Relaxed structures: Pm-3m CsPbF3(110) on F-43m GaAs(110)

2 cells of CsPbF3(110) on 3 of GaAs(110), with [1-10] along [1-1-2]; the film is strained by +1.9% and +1.9% in the plane and −1.8% along its normal. The learned potential PET-MAD placed the film on the substrate, for up to three pairs of terminations. DFT then relaxed up to 6 Å on each side of the interface, with the rest of the substrate held and the rest of the film rigid, and the same atoms of each slab alone.

The interface (36 As, 12 Cs, 36 F, 36 Ga and 12 Pb atoms), relaxed in r2SCAN+rVV10:
132
Lattice="3.9949 5.6497 0 -7.9899 5.6497 0 0 0 56" pbc="T T F"
As -0.008 1.229 6.759
As -4.003 6.878 6.759
As -0.008 6.878 6.759
Ga -2.005 2.421 7.428
Ga -6 8.071 7.428
Ga -2.005 8.071 7.428
Ga -0.001 0.015 8.912
Ga -3.996 5.665 8.912
Ga -0.001 5.665 8.912
As -5.995 4.246 9.012
As -2 4.246 9.012
As 1.995 4.246 9.012
As -0.001 1.387 10.978
Ga -1.998 2.811 11.009
As -3.996 7.037 10.978
As -0.001 7.037 10.978
Ga -5.993 8.46 11.009
Ga -1.998 8.46 11.009
Ga 0 0 12.991
As -5.992 4.237 12.991
As -1.998 4.237 12.991
As 1.998 4.237 12.991
Ga -3.995 5.65 12.991
Ga 0 5.65 12.991
As 0 1.412 14.989
Ga -1.998 2.825 14.989
Ga 1.998 2.825 14.989
As -3.995 7.062 14.989
As 0 7.062 14.989
Ga -1.998 8.475 14.989
Ga 0 0 16.986
As -5.992 4.237 16.986
As -1.998 4.237 16.986
As 1.998 4.237 16.986
Ga -3.995 5.65 16.986
Ga 0 5.65 16.986
As 0 1.412 18.984
Ga -1.998 2.825 18.984
Ga 1.998 2.825 18.984
As -3.995 7.062 18.984
As 0 7.062 18.984
Ga -1.998 8.475 18.984
Ga 0 0 20.981
As -5.992 4.237 20.981
As -1.998 4.237 20.981
As 1.998 4.237 20.981
Ga -3.995 5.65 20.981
Ga 0 5.65 20.981
As 0 1.412 22.979
Ga -1.998 2.825 22.979
Ga 1.998 2.825 22.979
As -3.995 7.062 22.979
As 0 7.062 22.979
Ga -1.998 8.475 22.979
As -1.978 4.228 24.997
As 1.996 4.228 24.971
Ga -3.986 5.626 24.958
Ga 0.011 5.664 24.985
As -1.998 9.866 24.988
Ga -3.995 11.291 24.955
As -0.003 1.447 26.949
As -3.989 7.021 26.946
As 0.037 7.086 26.983
Ga -1.997 8.435 26.991
Ga -5.955 8.456 26.963
Ga -1.996 2.895 27.069
Ga -3.984 10.882 28.468
Ga -4.049 5.466 28.823
Ga 0.11 5.509 28.836
As 2.033 4.024 29.063
As -1.951 4.216 29.136
As -2.008 9.664 29.109
F -4.297 6.503 30.403
F 0.27 6.476 30.481
Pb -2.405 2.79 31.824
Pb -6.242 5.678 31.867
Cs -2.136 7.155 32.113
F -0.504 1.502 32.225
Cs 1.638 4.389 32.417
F -4.538 4.276 32.454
F -1.346 4.338 33.243
F -5.443 7.051 33.526
F -3.361 10.001 33.518
F 0.764 7.175 33.833
Cs -0.314 1.361 35.227
Pb -4.273 8.409 35.242
Cs -4.27 4.164 35.32
Pb -0.31 5.603 35.258
F 1.802 4.152 35.481
F -2.192 7.008 35.456
F -1.331 4.158 36.877
F -5.326 6.983 36.877
F 0.666 6.983 36.877
F -3.329 9.808 36.877
F -0.332 1.333 38.544
Pb -2.33 2.746 38.544
F -4.327 4.158 38.544
Cs 1.665 4.158 38.544
Pb -6.325 5.571 38.544
Cs -2.33 6.983 38.544
F -1.331 4.158 40.21
F -5.326 6.983 40.21
F 0.666 6.983 40.21
F -3.329 9.808 40.21
Cs -0.332 1.333 41.877
Cs -4.327 4.158 41.877
F 1.665 4.158 41.877
Pb -0.332 5.571 41.877
F -2.33 6.983 41.877
Pb -4.327 8.396 41.877
F -1.331 4.158 43.543
F -5.326 6.983 43.543
F 0.666 6.983 43.543
F -3.329 9.808 43.543
F -0.272 1.393 45.055
F -4.267 4.218 45.055
Cs 1.661 4.162 45.15
Cs -2.335 6.987 45.15
Pb -2.312 2.771 45.205
Pb -6.307 5.596 45.205
F 0.43 6.66 46.575
F -3.565 9.485 46.575
F -1.289 4.22 46.881
F -5.284 7.045 46.881
F 1.893 4.471 48.183
F -2.101 7.296 48.183
Cs -0.252 1.461 48.28
Cs -4.247 4.286 48.28
Pb -0.189 5.802 48.514
Pb -4.184 8.627 48.514
F 1.055 7.548 49.197
F -2.94 10.373 49.197

The strained slab of Pm-3m CsPbF3(110) alone (12 Cs, 36 F and 12 Pb atoms), relaxed in r2SCAN+rVV10:
60
Lattice="3.9949 5.6497 0 -7.9899 5.6497 0 0 0 32" pbc="T T F"
F -0.912 4.766 7.073
F -4.907 7.59 7.069
Pb -2.15 3.008 7.703
Pb -6.145 5.832 7.702
Cs 1.799 4.355 7.938
Cs -2.196 7.182 7.938
F -0.05 1.656 8.035
F -4.043 4.483 8.037
F 0.724 7.08 9.318
F -3.269 9.903 9.318
F -1.547 3.807 9.65
F -5.544 6.635 9.648
Cs -0.324 1.322 11.047
Cs -4.318 4.149 11.048
Pb -0.297 5.608 10.989
Pb -4.292 8.433 10.989
F 1.761 4.274 11.14
F -2.234 7.095 11.141
F -1.312 4.17 12.637
F -5.307 6.995 12.637
F 0.685 6.995 12.637
F -3.31 9.819 12.637
F -0.314 1.345 14.304
Pb -2.311 2.757 14.304
F -4.309 4.17 14.304
Cs 1.684 4.17 14.304
Pb -6.306 5.582 14.304
Cs -2.311 6.995 14.304
F -1.312 4.17 15.97
F -5.307 6.995 15.97
F 0.685 6.995 15.97
F -3.31 9.819 15.97
Cs -0.314 1.345 17.637
Cs -4.309 4.17 17.637
F 1.684 4.17 17.637
Pb -0.314 5.582 17.637
F -2.311 6.995 17.637
Pb -4.309 8.407 17.637
F -1.312 4.17 19.303
F -5.307 6.995 19.303
F 0.685 6.995 19.303
F -3.31 9.819 19.303
F -0.254 1.405 20.815
F -4.248 4.23 20.815
Cs 1.679 4.174 20.91
Cs -2.316 6.999 20.91
Pb -2.293 2.783 20.965
Pb -6.288 5.608 20.965
F 0.448 6.672 22.334
F -3.547 9.496 22.334
F -1.271 4.232 22.641
F -5.266 7.057 22.641
F 1.912 4.482 23.943
F -2.083 7.307 23.943
Cs -0.233 1.473 24.04
Cs -4.228 4.298 24.04
Pb -0.17 5.813 24.274
Pb -4.165 8.638 24.274
F 1.074 7.559 24.957
F -2.921 10.384 24.957
